Relaxed structures from a DFT study of Ni on Si's site at the Si core of the basal 30° Shockley partial in SiC (P63mc)

They can include metastable forms and reference structures, such as a clean host or a free molecule. Learned potentials proposed many of the starting structures, and made any amorphous part.

The defect in the perfect supercell (C448NiSi447, charge -2, net moment 2 μB), relaxed in r2SCAN:
896
Lattice="18.6574 -20.1532 -1.5388 18.6574 20.1532 1.5388 0 0 12.3107" pbc="T T T"
Si 17.775 -17.634 0
C 17.768 -15.73 0
Si 15.994 -15.117 0
Si 21.323 -15.117 0
C 15.991 -13.224 0
C 21.324 -13.222 0
Si 14.215 -12.596 0
Si 19.546 -12.596 0
Si 24.876 -12.596 0
C 14.214 -10.7 0
C 19.546 -10.698 0
C 24.877 -10.7 0
Si 10.66 -10.078 0
Si 15.992 -10.078 0
Si 21.323 -10.078 0
Si 26.654 -10.078 0
C 10.661 -8.19 0
C 15.992 -8.188 0
C 21.323 -8.187 0
C 26.653 -8.189 0
Si 7.104 -7.557 0
Si 12.437 -7.558 0
Si 17.769 -7.558 0
Si 23.1 -7.558 0
Si 28.432 -7.558 0
C 7.111 -5.666 -0.001
C 12.439 -5.663 0
C 17.769 -5.663 0
C 23.099 -5.663 0
C 28.43 -5.663 0
Si 5.325 -5.037 0.006
Si 10.659 -5.04 0
Si 15.992 -5.04 0
Si 21.323 -5.04 0
Si 26.656 -5.04 0
Si 31.991 -5.038 0
C 5.346 -3.151 -0.009
C 10.664 -3.151 0
C 15.993 -3.151 0
C 21.323 -3.151 0
C 26.652 -3.151 0
C 31.982 -3.151 0.001
Si 3.539 -2.531 0.026
Si 8.881 -2.522 0
Si 14.214 -2.52 0
Si 19.546 -2.52 0
Si 24.878 -2.52 0
Si 30.212 -2.521 0.001
C 3.553 -0.624 0.003
C 8.885 -0.625 0
C 14.216 -0.626 0
C 19.546 -0.626 0
C 24.876 -0.626 0
C 30.207 -0.625 0
C 35.541 -0.624 -0.001
Si 0.014 0.007 0.022
Si 5.318 -0.007 0.002
Si 10.657 -0.003 0
Si 15.991 -0.002 0
Si 21.323 -0.002 0
Si 26.655 -0.002 0
Si 31.991 -0.005 0.001
Si 20.431 -17.634 1.535
C 15.103 -15.737 1.54
C 20.435 -15.731 1.54
Si 18.656 -15.117 1.54
C 13.326 -13.226 1.539
C 18.657 -13.222 1.539
C 23.989 -13.223 1.54
Si 16.881 -12.596 1.539
Si 22.211 -12.596 1.539
C 11.549 -10.702 1.539
C 16.88 -10.699 1.539
C 22.212 -10.699 1.539
Si 13.326 -10.078 1.539
Si 18.657 -10.078 1.539
Si 23.988 -10.078 1.539
C 7.996 -8.191 1.539
C 13.326 -8.188 1.539
C 18.657 -8.187 1.539
C 23.988 -8.188 1.539
C 29.319 -8.19 1.539
Si 9.77 -7.558 1.539
Si 15.102 -7.558 1.539
Si 20.434 -7.558 1.539
Si 25.766 -7.558 1.539
C 9.775 -5.664 1.539
C 15.104 -5.663 1.539
C 20.434 -5.662 1.539
C 25.765 -5.663 1.539
C 31.095 -5.664 1.539
Si 7.992 -5.039 1.539
Si 13.325 -5.04 1.539
Si 18.657 -5.04 1.539
Si 23.989 -5.04 1.539
Si 29.323 -5.039 1.539
C 8 -3.152 1.539
C 13.328 -3.151 1.539
C 18.657 -3.151 1.539
C 23.988 -3.151 1.539
C 29.317 -3.151 1.539
Si 6.211 -2.524 1.539
Si 11.548 -2.521 1.539
Si 16.88 -2.52 1.539
Si 22.212 -2.52 1.539
Si 27.545 -2.521 1.539
Si 32.887 -2.522 1.539
C 6.22 -0.625 1.539
C 11.55 -0.626 1.539
C 16.881 -0.626 1.539
C 22.211 -0.626 1.539
C 27.541 -0.625 1.539
C 32.874 -0.624 1.539
C 0.888 -0.462 1.539
Si 2.639 0.007 1.539
Si 7.989 -0.004 1.539
Si 13.324 -0.002 1.539
Si 18.657 -0.002 1.539
Si 23.989 -0.002 1.539
Si 29.323 -0.003 1.539
Si 34.665 -0.011 1.539
C 2.684 1.916 1.539
C 7.997 1.888 1.539
C 13.327 1.886 1.539
C 18.657 1.886 1.539
C 23.988 1.886 1.539
C 29.319 1.887 1.539
C 34.65 1.89 1.539
Si 4.443 2.527 1.539
Si 9.77 2.517 1.539
Si 15.102 2.518 1.539
Si 20.434 2.518 1.539
Si 25.766 2.518 1.539
Si 31.1 2.516 1.539
C 4.45 4.426 1.539
C 9.774 4.413 1.539
C 15.104 4.411 1.539
C 20.434 4.411 1.539
C 25.765 4.412 1.539
C 31.096 4.414 1.539
Si 7.995 5.036 1.539
Si 13.326 5.036 1.539
Si 18.657 5.037 1.539
Si 23.989 5.037 1.539
Si 29.321 5.036 1.539
C 7.996 6.926 1.539
C 13.326 6.923 1.539
C 18.657 6.922 1.539
C 23.988 6.923 1.539
C 29.318 6.925 1.539
Si 11.55 7.557 1.539
Si 16.881 7.557 1.539
Si 22.211 7.558 1.539
Si 27.542 7.557 1.539
C 16.88 9.447 1.539
C 22.211 9.447 1.539
C 11.549 9.45 1.539
C 27.542 9.45 1.539
Si 13.328 10.077 1.539
Si 18.658 10.079 1.539
Si 23.987 10.075 1.538
C 13.326 11.962 1.539
C 18.657 11.957 1.538
C 23.99 11.956 1.536
Si 15.108 12.598 1.539
Si 20.433 12.604 1.54
C 15.104 14.488 1.539
C 20.435 14.483 1.539
Si 18.659 15.14 1.542
C 18.612 16.955 1.463
Si 16.91 17.622 1.537
C 18.648 -18.237 1.555
Si 17.769 -17.627 3.08
C 17.765 -15.727 3.084
Si 15.992 -15.115 3.079
Si 21.321 -15.117 3.077
C 15.99 -13.223 3.078
C 21.323 -13.223 3.078
Si 14.215 -12.596 3.078
Si 19.546 -12.596 3.078
Si 24.876 -12.596 3.078
C 14.214 -10.7 3.078
C 19.546 -10.698 3.078
C 24.877 -10.7 3.078
Si 10.66 -10.078 3.078
Si 15.992 -10.078 3.078
Si 21.323 -10.078 3.078
Si 26.654 -10.078 3.078
C 10.661 -8.19 3.078
C 15.992 -8.188 3.078
C 21.323 -8.187 3.078
C 26.653 -8.189 3.078
Si 7.104 -7.557 3.078
Si 12.437 -7.558 3.078
Si 17.768 -7.558 3.078
Si 23.1 -7.558 3.078
Si 28.432 -7.558 3.078
C 7.111 -5.666 3.079
C 12.439 -5.663 3.078
C 17.769 -5.663 3.078
C 23.099 -5.663 3.078
C 28.43 -5.663 3.078
Si 5.325 -5.037 3.071
Si 10.659 -5.04 3.078
Si 15.991 -5.04 3.078
Si 21.323 -5.04 3.078
Si 26.656 -5.04 3.078
Si 31.991 -5.038 3.078
C 5.346 -3.151 3.087
C 10.664 -3.151 3.078
C 15.992 -3.151 3.078
C 21.323 -3.151 3.078
C 26.652 -3.151 3.078
C 31.982 -3.151 3.077
Si 3.539 -2.531 3.052
Si 8.881 -2.522 3.078
Si 14.214 -2.52 3.078
Si 19.546 -2.52 3.078
Si 24.878 -2.52 3.078
Si 30.212 -2.521 3.077
C 3.553 -0.624 3.075
C 8.885 -0.625 3.078
C 14.216 -0.626 3.078
C 19.546 -0.626 3.078
C 24.876 -0.626 3.078
C 30.207 -0.625 3.078
C 35.541 -0.624 3.079
Si 0.014 0.007 3.056
Si 5.318 -0.007 3.075
Si 10.657 -0.003 3.078
Si 15.991 -0.002 3.078
Si 21.323 -0.002 3.078
Si 26.655 -0.002 3.078
Si 31.991 -0.005 3.077
C 5.333 1.89 3.078
C 10.662 1.887 3.078
C 15.992 1.886 3.078
C 21.323 1.886 3.078
C 26.653 1.887 3.078
C 31.984 1.888 3.078
Si 7.104 2.516 3.078
Si 12.436 2.517 3.078
Si 17.768 2.518 3.078
Si 23.1 2.518 3.078
Si 28.433 2.517 3.078
Si 33.767 2.515 3.077
C 7.109 4.415 3.078
C 12.438 4.412 3.078
C 17.769 4.411 3.078
C 23.1 4.411 3.078
C 28.43 4.412 3.078
Si 5.331 5.038 3.078
Si 10.66 5.036 3.078
Si 15.992 5.037 3.078
Si 21.323 5.037 3.078
Si 26.654 5.036 3.078
Si 31.987 5.035 3.078
C 10.661 6.925 3.078
C 15.992 6.923 3.078
C 21.323 6.922 3.078
C 26.653 6.924 3.078
Si 8.884 7.556 3.078
Si 14.215 7.557 3.078
Si 19.546 7.558 3.078
Si 24.876 7.557 3.078
Si 30.207 7.556 3.078
C 14.215 9.449 3.078
C 19.546 9.446 3.078
C 24.877 9.448 3.078
C 8.884 9.452 3.078
Si 10.662 10.076 3.078
Si 15.994 10.078 3.078
Si 21.322 10.079 3.078
Si 26.651 10.076 3.078
C 15.992 11.959 3.078
C 21.324 11.958 3.078
Si 12.442 12.597 3.078
Si 17.772 12.604 3.078
Si 23.102 12.595 3.078
C 17.768 14.482 3.078
C 23.11 14.467 3.078
Si 16.006 15.12 3.078
Si 21.318 15.14 3.078
C 15.992 17.002 3.078
C 21.415 16.955 3.078
Ni 19.547 17.685 3.078
C 18.655 -18.262 4.618
Si 20.432 -17.639 4.614
C 15.101 -15.738 4.617
C 20.433 -15.737 4.617
Si 18.656 -15.115 4.618
C 13.326 -13.226 4.617
C 18.658 -13.222 4.618
C 23.988 -13.226 4.617
Si 16.881 -12.596 4.617
Si 22.211 -12.597 4.617
C 11.549 -10.702 4.617
C 16.88 -10.699 4.617
C 22.212 -10.699 4.617
Si 13.326 -10.078 4.617
Si 18.658 -10.077 4.617
Si 23.988 -10.078 4.617
C 7.997 -8.191 4.617
C 13.327 -8.188 4.617
C 18.657 -8.187 4.617
C 23.988 -8.188 4.617
C 29.318 -8.19 4.617
Si 9.771 -7.558 4.617
Si 15.103 -7.558 4.617
Si 20.434 -7.558 4.617
Si 25.766 -7.558 4.617
C 9.775 -5.664 4.617
C 15.104 -5.663 4.617
C 20.434 -5.662 4.617
C 25.764 -5.663 4.616
C 31.094 -5.664 4.616
Si 7.993 -5.038 4.616
Si 13.326 -5.04 4.617
Si 18.657 -5.04 4.617
Si 23.989 -5.04 4.616
Si 29.322 -5.039 4.616
C 8.003 -3.151 4.62
C 13.328 -3.151 4.617
C 18.658 -3.151 4.617
C 23.987 -3.151 4.616
C 29.316 -3.151 4.616
Si 6.218 -2.522 4.615
Si 11.548 -2.521 4.617
Si 16.88 -2.52 4.617
Si 22.212 -2.52 4.616
Si 27.544 -2.521 4.616
Si 32.875 -2.523 4.619
C 0.886 -0.624 4.614
C 6.22 -0.624 4.617
C 11.55 -0.625 4.617
C 16.881 -0.626 4.617
C 22.211 -0.626 4.617
C 27.541 -0.625 4.617
C 32.871 -0.624 4.618
Si 2.658 -0.011 4.606
Si 7.99 -0.004 4.616
Si 13.325 -0.002 4.617
Si 18.657 -0.002 4.617
Si 23.989 -0.002 4.616
Si 29.322 -0.003 4.616
Si 34.659 -0.007 4.61
C 2.664 1.89 4.616
C 7.997 1.888 4.617
C 13.327 1.886 4.617
C 18.657 1.886 4.617
C 23.988 1.886 4.617
C 29.319 1.887 4.617
C 34.648 1.89 4.619
Si 4.437 2.515 4.614
Si 9.77 2.517 4.617
Si 15.102 2.518 4.617
Si 20.434 2.518 4.617
Si 25.766 2.518 4.617
Si 31.099 2.516 4.616
C 4.443 4.416 4.616
C 9.774 4.413 4.617
C 15.104 4.411 4.617
C 20.434 4.411 4.617
C 25.765 4.412 4.617
C 31.095 4.413 4.617
Si 7.995 5.035 4.617
Si 13.326 5.036 4.617
Si 18.657 5.037 4.617
Si 23.988 5.037 4.617
Si 29.32 5.036 4.617
C 7.997 6.926 4.617
C 13.326 6.923 4.617
C 18.657 6.922 4.617
C 23.988 6.923 4.617
C 29.318 6.925 4.617
Si 11.55 7.557 4.617
Si 16.881 7.557 4.617
Si 22.211 7.558 4.617
Si 27.542 7.557 4.617
C 16.88 9.447 4.617
C 22.211 9.447 4.617
C 11.55 9.45 4.617
C 27.542 9.45 4.617
Si 13.328 10.077 4.617
Si 18.658 10.079 4.616
Si 23.987 10.075 4.618
C 13.326 11.962 4.617
C 18.657 11.957 4.617
C 23.99 11.956 4.619
Si 15.108 12.598 4.616
Si 20.433 12.604 4.615
C 15.104 14.488 4.617
C 20.435 14.483 4.617
Si 18.659 15.14 4.613
Si 16.91 17.622 4.619
C 18.612 16.955 4.693
Si 3.544 -2.522 6.147
Si 0.005 -0.008 6.148
Si 21.315 15.121 6.146
Si 19.528 17.622 6.13
Si 17.772 -17.638 6.155
C 17.768 -15.737 6.155
Si 15.993 -15.118 6.155
Si 21.32 -15.119 6.155
C 15.992 -13.225 6.155
C 21.323 -13.225 6.155
Si 14.215 -12.597 6.155
Si 19.546 -12.595 6.155
Si 24.876 -12.597 6.155
C 14.215 -10.7 6.155
C 19.547 -10.698 6.155
C 24.877 -10.701 6.155
Si 10.66 -10.078 6.156
Si 15.992 -10.078 6.155
Si 21.323 -10.077 6.155
Si 26.654 -10.078 6.155
C 10.662 -8.189 6.156
C 15.992 -8.188 6.155
C 21.323 -8.187 6.155
C 26.653 -8.189 6.155
Si 7.104 -7.556 6.155
Si 12.437 -7.558 6.156
Si 17.768 -7.558 6.155
Si 23.1 -7.558 6.155
Si 28.432 -7.558 6.155
C 7.108 -5.664 6.156
C 12.439 -5.663 6.156
C 17.769 -5.663 6.155
C 23.099 -5.662 6.155
C 28.429 -5.664 6.155
Si 5.325 -5.037 6.153
Si 10.66 -5.039 6.156
Si 15.992 -5.04 6.155
Si 21.323 -5.04 6.155
Si 26.655 -5.04 6.155
Si 31.987 -5.039 6.156
C 5.332 -3.15 6.156
C 10.665 -3.151 6.157
C 15.993 -3.151 6.155
C 21.323 -3.151 6.155
C 26.651 -3.151 6.155
C 31.976 -3.151 6.158
Si 8.883 -2.521 6.156
Si 14.215 -2.52 6.155
Si 19.546 -2.52 6.155
Si 24.877 -2.52 6.155
Si 30.208 -2.521 6.157
C 3.553 -0.624 6.154
C 8.886 -0.625 6.156
C 14.216 -0.626 6.155
C 19.546 -0.626 6.155
C 24.876 -0.626 6.155
C 30.205 -0.625 6.156
C 35.537 -0.625 6.156
Si 5.324 -0.005 6.154
Si 10.658 -0.003 6.156
Si 15.991 -0.002 6.155
Si 21.323 -0.002 6.155
Si 26.655 -0.002 6.155
Si 31.989 -0.004 6.155
C 5.33 1.888 6.155
C 10.662 1.887 6.156
C 15.992 1.886 6.155
C 21.323 1.886 6.155
C 26.653 1.887 6.155
C 31.983 1.888 6.156
Si 7.103 2.516 6.155
Si 12.437 2.517 6.156
Si 17.769 2.518 6.155
Si 23.1 2.518 6.155
Si 28.432 2.517 6.155
Si 33.764 2.515 6.155
C 7.108 4.414 6.155
C 12.438 4.412 6.156
C 17.769 4.411 6.155
C 23.1 4.411 6.155
C 28.43 4.412 6.155
Si 5.328 5.035 6.155
Si 10.66 5.036 6.156
Si 15.992 5.037 6.155
Si 21.323 5.037 6.155
Si 26.654 5.036 6.155
Si 31.985 5.035 6.156
C 10.662 6.925 6.156
C 15.992 6.923 6.155
C 21.323 6.922 6.155
C 26.653 6.924 6.155
Si 8.884 7.556 6.156
Si 14.215 7.556 6.155
Si 19.546 7.557 6.155
Si 24.876 7.557 6.156
Si 30.207 7.556 6.156
C 14.214 9.447 6.156
C 19.546 9.447 6.155
C 24.877 9.448 6.157
C 8.885 9.451 6.156
Si 10.662 10.076 6.155
Si 15.992 10.075 6.155
Si 21.322 10.078 6.155
Si 26.652 10.076 6.156
C 15.989 11.956 6.156
C 21.323 11.96 6.155
Si 12.441 12.596 6.155
Si 17.769 12.595 6.159
Si 23.096 12.599 6.154
C 17.764 14.467 6.163
C 23.1 14.488 6.155
Si 16.001 15.116 6.156
C 15.976 17.002 6.162
C 21.323 17.003 6.154
C 18.655 -18.262 7.693
Si 20.432 -17.639 7.697
C 15.102 -15.738 7.694
C 20.433 -15.737 7.694
Si 18.656 -15.115 7.693
C 13.326 -13.226 7.694
C 18.658 -13.222 7.693
C 23.988 -13.226 7.694
Si 16.881 -12.596 7.694
Si 22.211 -12.597 7.694
C 11.55 -10.702 7.694
C 16.88 -10.699 7.694
C 22.212 -10.699 7.694
Si 13.326 -10.078 7.694
Si 18.658 -10.077 7.694
Si 23.988 -10.078 7.694
C 7.996 -8.19 7.694
C 13.327 -8.188 7.694
C 18.657 -8.187 7.694
C 23.988 -8.188 7.694
C 29.318 -8.19 7.694
Si 9.771 -7.557 7.694
Si 15.103 -7.558 7.694
Si 20.434 -7.558 7.694
Si 25.766 -7.558 7.694
C 9.774 -5.663 7.694
C 15.104 -5.663 7.694
C 20.434 -5.662 7.694
C 25.764 -5.663 7.694
C 31.092 -5.665 7.694
Si 7.992 -5.038 7.694
Si 13.326 -5.04 7.694
Si 18.657 -5.04 7.694
Si 23.989 -5.04 7.694
Si 29.32 -5.039 7.694
C 7.997 -3.15 7.694
C 13.329 -3.151 7.694
C 18.658 -3.151 7.694
C 23.987 -3.151 7.694
C 29.313 -3.151 7.694
Si 6.213 -2.521 7.694
Si 11.55 -2.521 7.694
Si 16.88 -2.52 7.694
Si 22.212 -2.52 7.694
Si 27.542 -2.52 7.694
Si 32.875 -2.523 7.694
C 0.887 -0.623 7.694
C 6.219 -0.624 7.694
C 11.551 -0.625 7.694
C 16.881 -0.626 7.694
C 22.211 -0.626 7.694
C 27.54 -0.625 7.694
C 32.872 -0.625 7.694
Si 2.662 -0.007 7.694
Si 7.991 -0.004 7.694
Si 13.325 -0.002 7.694
Si 18.657 -0.002 7.694
Si 23.989 -0.002 7.694
Si 29.321 -0.003 7.694
Si 34.656 -0.006 7.694
C 2.664 1.889 7.694
C 7.996 1.887 7.694
C 13.327 1.886 7.694
C 18.657 1.886 7.694
C 23.988 1.886 7.694
C 29.317 1.887 7.694
C 34.648 1.889 7.694
Si 4.438 2.515 7.694
Si 9.77 2.517 7.694
Si 15.103 2.518 7.694
Si 20.434 2.518 7.694
Si 25.766 2.518 7.694
Si 31.098 2.516 7.694
C 4.442 4.415 7.694
C 9.773 4.413 7.694
C 15.104 4.411 7.694
C 20.434 4.411 7.694
C 25.765 4.412 7.694
C 31.094 4.414 7.694
Si 7.994 5.035 7.694
Si 13.326 5.036 7.694
Si 18.657 5.037 7.694
Si 23.988 5.037 7.694
Si 29.32 5.036 7.694
C 7.996 6.926 7.694
C 13.326 6.923 7.694
C 18.657 6.922 7.694
C 23.988 6.923 7.694
C 29.318 6.925 7.694
Si 11.55 7.556 7.694
Si 16.881 7.557 7.694
Si 22.211 7.557 7.694
Si 27.542 7.557 7.694
C 16.88 9.447 7.694
C 22.212 9.448 7.694
C 11.549 9.45 7.694
C 27.542 9.45 7.694
Si 13.328 10.076 7.694
Si 18.659 10.076 7.695
Si 23.987 10.078 7.694
C 13.326 11.962 7.695
C 18.659 11.955 7.696
C 23.988 11.963 7.694
Si 15.106 12.597 7.694
Si 20.433 12.599 7.693
C 15.1 14.487 7.695
C 20.434 14.488 7.694
Si 18.653 15.117 7.689
C 18.658 17.003 7.704
Si 16.884 17.628 7.691
Si 17.769 -17.627 9.231
C 17.765 -15.727 9.227
Si 15.992 -15.115 9.232
Si 21.321 -15.117 9.234
C 15.99 -13.223 9.233
C 21.323 -13.223 9.232
Si 14.215 -12.596 9.233
Si 19.546 -12.596 9.233
Si 24.876 -12.596 9.232
C 14.214 -10.7 9.233
C 19.546 -10.698 9.233
C 24.877 -10.7 9.233
Si 10.66 -10.078 9.233
Si 15.992 -10.078 9.233
Si 21.323 -10.078 9.233
Si 26.654 -10.078 9.233
C 10.662 -8.19 9.233
C 15.992 -8.188 9.233
C 21.323 -8.187 9.233
C 26.653 -8.189 9.233
Si 7.104 -7.556 9.233
Si 12.437 -7.558 9.233
Si 17.769 -7.558 9.233
Si 23.1 -7.558 9.233
Si 28.432 -7.558 9.233
C 7.108 -5.664 9.233
C 12.439 -5.663 9.233
C 17.769 -5.663 9.233
C 23.099 -5.663 9.233
C 28.429 -5.664 9.234
Si 5.324 -5.037 9.236
Si 10.66 -5.039 9.233
Si 15.992 -5.04 9.233
Si 21.323 -5.04 9.233
Si 26.655 -5.04 9.233
Si 31.987 -5.039 9.233
C 5.332 -3.15 9.233
C 10.665 -3.151 9.232
C 15.993 -3.151 9.233
C 21.323 -3.151 9.233
C 26.651 -3.151 9.233
C 31.976 -3.151 9.231
Si 3.544 -2.522 9.241
Si 8.883 -2.521 9.232
Si 14.215 -2.52 9.233
Si 19.546 -2.52 9.233
Si 24.877 -2.52 9.233
Si 30.208 -2.521 9.232
C 3.553 -0.624 9.234
C 8.886 -0.625 9.233
C 14.216 -0.626 9.233
C 19.546 -0.626 9.233
C 24.876 -0.626 9.233
C 30.205 -0.625 9.233
C 35.537 -0.625 9.233
Si 0.005 -0.008 9.241
Si 5.324 -0.005 9.235
Si 10.658 -0.003 9.233
Si 15.991 -0.002 9.233
Si 21.323 -0.002 9.233
Si 26.655 -0.002 9.233
Si 31.989 -0.004 9.234
C 5.33 1.888 9.233
C 10.662 1.887 9.233
C 15.992 1.886 9.233
C 21.323 1.886 9.233
C 26.653 1.887 9.233
C 31.983 1.888 9.232
Si 7.103 2.516 9.233
Si 12.437 2.517 9.233
Si 17.769 2.518 9.233
Si 23.1 2.518 9.233
Si 28.432 2.517 9.233
Si 33.764 2.515 9.234
C 7.108 4.414 9.233
C 12.438 4.412 9.233
C 17.769 4.411 9.233
C 23.1 4.411 9.233
C 28.43 4.413 9.233
Si 5.328 5.035 9.234
Si 10.66 5.036 9.233
Si 15.992 5.037 9.233
Si 21.323 5.037 9.233
Si 26.654 5.037 9.233
Si 31.985 5.035 9.233
C 10.661 6.925 9.233
C 15.992 6.923 9.233
C 21.323 6.922 9.233
C 26.653 6.924 9.233
Si 8.884 7.556 9.233
Si 14.215 7.557 9.233
Si 19.546 7.556 9.233
Si 24.876 7.557 9.233
Si 30.207 7.556 9.233
C 14.215 9.449 9.233
C 19.547 9.445 9.233
C 24.877 9.45 9.233
C 8.884 9.451 9.233
Si 10.662 10.075 9.233
Si 15.994 10.077 9.233
Si 21.322 10.078 9.233
Si 26.652 10.076 9.233
C 15.992 11.96 9.233
C 21.323 11.962 9.233
Si 12.44 12.596 9.233
Si 17.772 12.597 9.233
Si 23.097 12.598 9.233
C 17.768 14.486 9.233
C 23.099 14.49 9.233
Si 15.995 15.114 9.233
Si 21.316 15.118 9.233
C 15.988 17.001 9.233
C 21.324 17.004 9.233
Si 19.54 17.629 9.233
C 18.648 -18.237 10.756
Si 20.431 -17.634 10.776
C 15.103 -15.737 10.771
C 20.435 -15.731 10.771
Si 18.656 -15.117 10.771
C 13.326 -13.226 10.772
C 18.657 -13.222 10.771
C 23.989 -13.223 10.771
Si 16.881 -12.596 10.772
Si 22.211 -12.596 10.772
C 11.549 -10.702 10.772
C 16.88 -10.699 10.772
C 22.211 -10.699 10.772
Si 13.326 -10.078 10.772
Si 18.657 -10.078 10.772
Si 23.988 -10.078 10.772
C 7.997 -8.191 10.771
C 13.327 -8.188 10.772
C 18.657 -8.187 10.772
C 23.988 -8.188 10.772
C 29.318 -8.19 10.772
Si 9.771 -7.558 10.772
Si 15.103 -7.558 10.772
Si 20.434 -7.558 10.772
Si 25.766 -7.558 10.772
C 9.775 -5.664 10.771
C 15.104 -5.663 10.772
C 20.434 -5.662 10.772
C 25.764 -5.663 10.772
C 31.094 -5.664 10.772
Si 7.993 -5.038 10.773
Si 13.326 -5.04 10.772
Si 18.657 -5.04 10.772
Si 23.989 -5.04 10.772
Si 29.322 -5.039 10.772
C 8.003 -3.151 10.768
C 13.328 -3.151 10.772
C 18.658 -3.151 10.772
C 23.987 -3.151 10.772
C 29.316 -3.151 10.772
Si 6.218 -2.522 10.773
Si 11.548 -2.521 10.772
Si 16.88 -2.52 10.772
Si 22.212 -2.52 10.772
Si 27.544 -2.521 10.772
Si 32.875 -2.523 10.77
C 0.886 -0.624 10.775
C 6.22 -0.624 10.772
C 11.55 -0.625 10.772
C 16.881 -0.626 10.772
C 22.211 -0.626 10.772
C 27.541 -0.625 10.772
C 32.871 -0.624 10.771
Si 2.658 -0.011 10.782
Si 7.99 -0.004 10.772
Si 13.325 -0.002 10.772
Si 18.657 -0.002 10.772
Si 23.989 -0.002 10.772
Si 29.322 -0.003 10.772
Si 34.659 -0.007 10.779
C 2.664 1.89 10.773
C 7.997 1.888 10.771
C 13.327 1.886 10.772
C 18.657 1.886 10.772
C 23.988 1.886 10.772
C 29.318 1.887 10.772
C 34.648 1.89 10.77
Si 4.437 2.515 10.774
Si 9.77 2.517 10.772
Si 15.102 2.518 10.772
Si 20.434 2.518 10.772
Si 25.766 2.518 10.772
Si 31.099 2.516 10.773
C 4.443 4.416 10.773
C 9.774 4.413 10.772
C 15.104 4.411 10.772
C 20.434 4.411 10.772
C 25.765 4.412 10.772
C 31.095 4.413 10.772
Si 7.995 5.035 10.772
Si 13.326 5.036 10.772
Si 18.657 5.037 10.772
Si 23.988 5.037 10.772
Si 29.32 5.036 10.772
C 7.996 6.926 10.772
C 13.326 6.923 10.772
C 18.657 6.922 10.772
C 23.988 6.923 10.772
C 29.318 6.925 10.772
Si 11.55 7.556 10.772
Si 16.881 7.557 10.772
Si 22.211 7.557 10.772
Si 27.542 7.557 10.772
C 16.88 9.447 10.772
C 22.212 9.448 10.772
C 11.549 9.45 10.772
C 27.542 9.45 10.772
Si 13.328 10.076 10.772
Si 18.659 10.076 10.771
Si 23.987 10.078 10.772
C 13.325 11.962 10.772
C 18.659 11.955 10.77
C 23.988 11.963 10.772
Si 15.106 12.597 10.773
Si 20.433 12.599 10.774
C 15.1 14.487 10.771
C 20.434 14.488 10.773
Si 18.653 15.117 10.778
C 18.659 17.003 10.762
Si 16.884 17.628 10.776
C 5.333 1.89 12.311
C 10.662 1.887 12.311
C 15.992 1.886 12.311
C 21.323 1.886 12.311
C 26.653 1.887 12.311
C 31.984 1.888 12.311
Si 7.104 2.516 12.31
Si 12.436 2.517 12.311
Si 17.768 2.518 12.311
Si 23.1 2.518 12.311
Si 28.433 2.517 12.311
Si 33.767 2.515 12.312
C 7.109 4.415 12.31
C 12.438 4.412 12.311
C 17.769 4.411 12.311
C 23.1 4.411 12.311
C 28.43 4.412 12.311
Si 5.331 5.038 12.311
Si 10.66 5.036 12.311
Si 15.992 5.037 12.311
Si 21.323 5.037 12.311
Si 26.655 5.036 12.311
Si 31.987 5.035 12.311
C 10.661 6.925 12.311
C 15.992 6.923 12.311
C 21.323 6.922 12.311
C 26.654 6.924 12.311
Si 8.884 7.556 12.311
Si 14.215 7.556 12.311
Si 19.546 7.557 12.311
Si 24.876 7.557 12.31
Si 30.207 7.556 12.311
C 14.214 9.447 12.311
C 19.546 9.447 12.311
C 24.877 9.448 12.31
C 8.884 9.452 12.311
Si 10.662 10.076 12.311
Si 15.992 10.075 12.311
Si 21.322 10.078 12.311
Si 26.652 10.076 12.31
C 15.989 11.956 12.31
C 21.323 11.96 12.311
Si 12.441 12.596 12.311
Si 17.769 12.595 12.308
Si 23.096 12.599 12.312
C 17.764 14.467 12.304
C 23.1 14.488 12.312
Si 16.001 15.116 12.311
Si 21.314 15.121 12.32
C 15.976 17.002 12.304
C 21.323 17.003 12.312
Si 19.528 17.622 12.336
